Relaxed structures: Fm-3m HoS(100) on Fm-3m Cu(111)

8 cells of HoS(100) on 21 of Cu(111), with [01-1] along [01-1]; the film is strained by −0.9% and −1.9% in the plane and +0.5% along its normal. The learned potential PET-MAD placed the film on the substrate, for up to three pairs of terminations. DFT then relaxed up to 6 Å on each side of the interface, with the rest of the substrate held and the rest of the film rigid, and the same atoms of each slab alone.

The interface (126 Cu, 40 Ho and 40 S atoms), relaxed in r2SCAN+rVV10:
206
Lattice="-3.7859 -6.5574 0 11.3577 -10.929 0 0 0 38.4" pbc="T T F"
Cu 5.048 -14.577 6.981
Cu 7.572 -14.577 6.981
Cu 3.787 -12.391 6.981
Cu 6.31 -12.391 6.981
Cu 8.834 -12.391 6.981
Cu 2.525 -10.205 6.981
Cu 5.048 -10.205 6.981
Cu 7.572 -10.205 6.981
Cu 10.096 -10.205 6.981
Cu -1.261 -8.019 6.981
Cu 1.263 -8.019 6.981
Cu 3.787 -8.019 6.981
Cu 6.31 -8.019 6.981
Cu -2.523 -5.834 6.981
Cu 0.001 -5.834 6.981
Cu 2.525 -5.834 6.981
Cu 5.048 -5.834 6.981
Cu -1.261 -3.648 6.981
Cu 1.262 -3.648 6.981
Cu 3.787 -3.648 6.981
Cu 0.001 -1.462 6.981
Cu 7.572 -16.034 9.008
Cu 6.31 -13.849 9.008
Cu 8.834 -13.849 9.008
Cu 2.524 -11.663 9.008
Cu 5.048 -11.663 9.008
Cu 7.572 -11.663 9.008
Cu 10.096 -11.663 9.008
Cu 1.262 -9.477 9.008
Cu 3.786 -9.477 9.008
Cu 6.31 -9.477 9.008
Cu 8.834 -9.477 9.008
Cu -2.524 -7.291 9.008
Cu 0 -7.291 9.008
Cu 2.524 -7.291 9.008
Cu 5.048 -7.291 9.008
Cu 7.572 -7.291 9.008
Cu -1.262 -5.106 9.008
Cu 1.262 -5.106 9.008
Cu 3.786 -5.106 9.008
Cu 0 -2.92 9.008
Cu 2.524 -2.92 9.008
Cu 6.315 -15.298 11.041
Cu 5.053 -13.113 11.041
Cu 7.577 -13.113 11.041
Cu 1.267 -10.927 11.041
Cu 3.791 -10.927 11.041
Cu 6.315 -10.927 11.041
Cu 8.839 -10.927 11.041
Cu 0.005 -8.741 11.041
Cu 2.529 -8.741 11.041
Cu 5.053 -8.741 11.041
Cu 7.577 -8.741 11.041
Cu -3.781 -6.555 11.041
Cu -1.257 -6.555 11.041
Cu 1.267 -6.555 11.041
Cu 3.791 -6.555 11.041
Cu 6.315 -6.555 11.041
Cu -2.519 -4.369 11.041
Cu 0.005 -4.369 11.041
Cu 2.529 -4.369 11.041
Cu -1.257 -2.184 11.041
Cu 1.267 -2.184 11.041
Cu 5.051 -14.572 13.092
Cu 7.576 -14.569 13.1
Cu 3.788 -12.383 13.09
Cu 6.311 -12.385 13.093
Cu 8.833 -12.386 13.1
Cu -0.001 -10.196 13.083
Cu 2.527 -10.2 13.1
Cu 5.047 -10.199 13.09
Cu 7.574 -10.198 13.092
Cu 10.101 -10.201 13.104
Cu -1.259 -8.014 13.106
Cu 1.26 -8.012 13.084
Cu 3.792 -8.013 13.095
Cu 6.315 -8.015 13.092
Cu -2.525 -5.827 13.087
Cu 0.005 -5.826 13.1
Cu 2.525 -5.827 13.083
Cu 5.052 -5.83 13.095
Cu -1.264 -3.64 13.086
Cu 1.263 -3.644 13.1
Cu -0.002 -1.453 13.087
Cu 3.774 -13.823 15.134
Cu 6.294 -13.843 15.142
Cu 5.037 -11.646 15.135
Cu 7.56 -11.639 15.142
Cu 1.25 -9.461 15.122
Cu 6.286 -9.468 15.136
Cu 8.836 -9.469 15.143
Cu -2.531 -7.278 15.13
Cu 2.498 -7.281 15.116
Cu -1.285 -5.096 15.123
Cu 3.77 -5.078 15.113
Cu -0.016 -2.892 15.121
Cu 7.569 -16.015 15.159
Cu 8.834 -13.838 15.156
Cu 2.518 -11.663 15.155
Cu 10.082 -11.66 15.16
Cu 3.784 -9.459 15.155
Cu 0.003 -7.276 15.162
Cu 5.06 -7.289 15.154
Cu 1.274 -5.103 15.161
Cu 2.519 -2.923 15.162
Cu 7.565 -8.73 17.122
Cu 3.763 -6.534 17.087
Cu -0.033 -4.342 17.109
Cu 5.012 -13.093 17.2
Cu 7.529 -13.081 17.17
Cu 1.229 -10.921 17.161
Cu 3.747 -10.901 17.217
Cu 6.274 -10.893 17.214
Cu 8.825 -10.909 17.248
Cu -0.009 -8.733 17.221
Cu 2.503 -8.706 17.177
Cu -3.78 -6.553 17.185
Cu -1.266 -6.537 17.199
Cu 1.247 -2.18 17.183
Cu 6.302 -15.294 17.264
Cu 8.811 -15.271 17.271
Cu 10.063 -13.093 17.287
Cu 5.034 -8.711 17.311
Cu 6.289 -6.552 17.33
Cu 1.247 -6.524 17.322
Cu 2.496 -4.362 17.341
Ho 5.086 -11.748 19.724
Ho 10.306 -10.392 19.746
Ho 1.781 -9.838 19.684
Ho 6.99 -8.478 19.738
Ho -1.528 -7.929 19.705
Ho 3.67 -6.562 19.717
Ho 0.35 -4.646 19.73
Ho 8.392 -13.659 19.752
S 5.797 -14.35 20.339
S 2.483 -12.438 20.332
S 7.693 -11.065 20.339
S 4.382 -9.15 20.335
S 1.075 -7.241 20.334
S -2.239 -5.331 20.339
S 2.961 -3.971 20.33
S -0.35 -2.056 20.336
S 8.405 -13.664 22.897
S 5.092 -11.751 22.898
S 10.299 -10.385 22.898
S 1.78 -9.839 22.902
S 6.986 -8.472 22.899
S -1.532 -7.927 22.9
S 3.673 -6.56 22.901
S 0.36 -4.648 22.899
Ho 5.803 -14.347 23.024
Ho 2.491 -12.435 23.02
Ho 7.695 -11.068 23.024
Ho 4.384 -9.156 23.022
Ho 1.071 -7.243 23.02
Ho -2.243 -5.33 23.023
Ho 2.963 -3.965 23.018
Ho -0.351 -2.051 23.022
S 5.803 -14.347 25.727
Ho 8.405 -13.664 25.727
S 2.49 -12.434 25.727
Ho 5.093 -11.751 25.727
S 7.696 -11.068 25.727
Ho 10.298 -10.385 25.727
Ho 1.78 -9.839 25.727
S 4.383 -9.156 25.727
Ho 6.986 -8.473 25.727
Ho -1.533 -7.926 25.727
S 1.07 -7.243 25.727
Ho 3.673 -6.56 25.727
S -2.242 -5.33 25.727
Ho 0.36 -4.647 25.727
S 2.963 -3.964 25.727
S -0.35 -2.052 25.727
S 8.405 -13.663 28.443
S 5.092 -11.75 28.443
S 10.298 -10.384 28.443
S 1.78 -9.838 28.443
S 6.985 -8.472 28.443
S -1.533 -7.925 28.443
S 3.672 -6.559 28.443
S 0.36 -4.646 28.443
Ho 5.802 -14.347 28.526
Ho 2.489 -12.434 28.526
Ho 7.695 -11.068 28.526
Ho 4.382 -9.156 28.526
Ho 1.07 -7.243 28.526
Ho -2.243 -5.33 28.526
Ho 2.963 -3.964 28.526
Ho -0.35 -2.052 28.526
Ho 8.404 -13.662 31.085
Ho 5.091 -11.75 31.085
Ho 10.297 -10.384 31.085
Ho 1.779 -9.837 31.085
Ho 6.984 -8.471 31.085
Ho -1.534 -7.925 31.085
Ho 3.672 -6.559 31.085
Ho 0.359 -4.646 31.085
S 5.801 -14.345 31.426
S 2.489 -12.433 31.426
S 7.694 -11.067 31.426
S 4.381 -9.154 31.426
S 1.069 -7.242 31.426
S -2.244 -5.329 31.426
S 2.962 -3.963 31.426
S -0.351 -2.05 31.426

The strained slab of Fm-3m HoS(100) alone (40 Ho and 40 S atoms), relaxed in r2SCAN+rVV10:
80
Lattice="-3.7859 -6.5574 0 11.3577 -10.929 0 0 0 25.6" pbc="T T F"
S 5.807 -14.343 7.146
S 2.494 -12.431 7.146
S 7.7 -11.065 7.146
S 4.387 -9.152 7.146
S 1.074 -7.239 7.146
S -2.238 -5.327 7.146
S 2.967 -3.961 7.146
S -0.345 -2.048 7.146
Ho 8.41 -13.66 7.543
Ho 5.097 -11.748 7.543
Ho 10.302 -10.381 7.543
Ho 1.784 -9.835 7.543
Ho 6.99 -8.469 7.543
Ho -1.528 -7.922 7.543
Ho 3.677 -6.556 7.543
Ho 0.365 -4.644 7.543
Ho 5.807 -14.344 10
Ho 2.494 -12.431 10
Ho 7.7 -11.065 10
Ho 4.387 -9.152 10
Ho 1.075 -7.24 10
Ho -2.238 -5.327 10
Ho 2.968 -3.961 10
Ho -0.345 -2.048 10
S 8.41 -13.66 10.135
S 5.097 -11.748 10.135
S 10.303 -10.382 10.135
S 1.784 -9.835 10.135
S 6.99 -8.469 10.135
S -1.528 -7.923 10.135
S 3.677 -6.556 10.135
S 0.365 -4.644 10.135
S 5.807 -14.344 12.803
Ho 8.41 -13.661 12.803
S 2.495 -12.431 12.803
Ho 5.097 -11.748 12.803
S 7.7 -11.065 12.803
Ho 10.303 -10.382 12.803
Ho 1.785 -9.835 12.803
S 4.387 -9.152 12.803
Ho 6.99 -8.469 12.803
Ho -1.528 -7.923 12.803
S 1.075 -7.24 12.803
Ho 3.678 -6.557 12.803
S -2.238 -5.327 12.803
Ho 0.365 -4.644 12.803
S 2.968 -3.961 12.803
S -0.345 -2.049 12.803
S 8.409 -13.659 15.519
S 5.097 -11.747 15.519
S 10.302 -10.381 15.519
S 1.784 -9.834 15.519
S 6.99 -8.468 15.519
S -1.529 -7.922 15.519
S 3.677 -6.556 15.519
S 0.364 -4.643 15.519
Ho 5.807 -14.344 15.601
Ho 2.494 -12.431 15.601
Ho 7.7 -11.065 15.601
Ho 4.387 -9.152 15.601
Ho 1.074 -7.24 15.601
Ho -2.239 -5.327 15.601
Ho 2.967 -3.961 15.601
Ho -0.346 -2.048 15.601
Ho 8.409 -13.659 18.161
Ho 5.096 -11.746 18.161
Ho 10.301 -10.38 18.161
Ho 1.783 -9.834 18.161
Ho 6.989 -8.468 18.161
Ho -1.529 -7.921 18.161
Ho 3.676 -6.555 18.161
Ho 0.363 -4.643 18.161
S 5.806 -14.342 18.502
S 2.493 -12.429 18.502
S 7.699 -11.063 18.502
S 4.386 -9.151 18.502
S 1.073 -7.238 18.502
S -2.239 -5.326 18.502
S 2.966 -3.959 18.502
S -0.346 -2.047 18.502
